Relaxed point defects in TlTbS2 (R-3m)

Each is one defect in a periodic cell, named by the atoms that it adds and removes. Nearby atoms may have rearranged, and its site needn't be the most stable one. Unless it was free, the lattice is the bulk crystal's, which may come from another functional.

One interstitial H atom (HS24Tb12Tl12, charge +1), loosely relaxed in r2SCAN+rVV10:
49
Lattice="-8.0103 2.3124 -7.4552 -2.0026 -8.0933 -7.4552 -10.0129 1.1562 7.4552" pbc="T T T"
Tb -9.986 -3.372 -11.284
S -10.065 -5.809 -9.669
S -6.049 -5.793 -9.742
S -11.985 -2.32 -9.712
S -8.025 -2.321 -9.699
Tl -15.993 -4.605 -7.526
Tl -10.019 -1.159 -7.503
Tl -12.068 -4.6 -7.309
Tl -7.977 -4.587 -7.336
S -18.015 -3.425 -5.282
S -12.062 -0.007 -5.268
S -8.014 0.016 -5.27
S -8.016 -6.929 -5.218
S -3.98 -6.93 -5.214
S -14.017 -3.454 -5.237
S -10.008 -3.467 -5.232
S -6.005 -3.461 -5.226
Tb -5.913 1.15 -3.941
Tb -10.086 1.113 -3.836
Tb -14.011 -5.764 -3.725
Tb -10.003 -5.762 -3.705
Tb -5.991 -5.776 -3.726
Tb -16.021 -2.312 -3.728
Tb -12.017 -2.306 -3.736
Tb -8.008 -2.285 -3.744
Tb -4.011 -2.297 -3.732
Tb -14.02 1.163 -3.712
S -10.01 -1.131 -2.274
S -6.019 -1.054 -2.283
S -11.997 2.305 -2.256
S -12.021 -4.607 -2.23
S -7.999 -4.6 -2.238
S -14.019 -1.159 -2.23
S -2.021 -1.143 -2.231
S -16.022 2.319 -2.216
H -7.333 1.155 -1.888
Tl -10.013 -3.444 -0.064
Tl -16.021 -0.008 -0.051
Tl -11.978 0.009 -0.098
Tl -4.029 0.03 -0.06
Tl -12.036 -6.92 -0.027
Tl -14.035 -3.466 -0.019
Tl -6.014 -3.452 -0.024
Tl -8.06 -0.105 0.299
S -12.01 -2.277 2.207
S -13.955 1.143 2.159
S -10.002 1.165 2.246
S -8.017 -2.306 2.251
Tb -10.016 -1.141 3.759

One interstitial H atom (HS24Tb12Tl12, charge -1), loosely relaxed in r2SCAN+rVV10:
49
Lattice="-8.0103 2.3124 -7.4552 -2.0026 -8.0933 -7.4552 -10.0129 1.1562 7.4552" pbc="T T T"
Tb -10.006 -3.443 -11.201
S -6.057 -5.811 -9.689
S -12.028 -2.322 -9.723
S -7.995 -2.277 -9.699
S -10.005 -5.599 -9.579
Tl -16.037 -4.64 -7.465
Tl -12.027 -4.576 -7.46
Tl -4.029 -4.642 -7.462
Tl -13.98 -1.195 -7.459
Tl -10.038 -1.174 -7.472
Tl -7.976 -4.555 -7.431
S -8.007 -0.002 -5.555
S -7.997 -6.934 -5.257
S -3.973 -6.98 -5.185
S -18.048 -3.538 -5.183
S -14.064 -3.498 -5.236
S -9.976 -3.42 -5.197
S -6.023 -3.422 -5.19
S -11.952 0.006 -5.197
Tb -12.039 -2.328 -3.753
Tb -14.056 -5.797 -3.736
Tb -6.003 -5.778 -3.74
Tb -9.994 -5.749 -3.746
Tb -16.051 -2.34 -3.736
Tb -3.979 -2.322 -3.746
Tb -13.98 1.151 -3.746
Tb -8.01 -2.11 -3.649
Tb -9.834 1.047 -3.649
Tb -6.189 1.044 -3.636
H -8.02 0.009 -3.043
S -12.035 -4.638 -2.27
S -14.037 -1.172 -2.27
S -15.999 2.322 -2.261
S -8.003 -4.579 -2.243
S -1.962 -1.167 -2.245
S -11.967 2.291 -2.249
S -10.182 -1.259 -2.117
S -5.844 -1.248 -2.12
Tl -12.006 -6.903 -0.015
Tl -10.023 -3.554 0
Tl -15.984 -0.011 -0.016
Tl -12.092 0.028 -0.005
Tl -8.009 0 -0.042
Tl -3.924 -0.012 0.022
S -11.982 -2.295 2.184
S -7.987 -2.32 2.196
S -10.006 1.176 2.197
S -14.086 1.165 2.269
Tb -9.984 -1.143 3.693
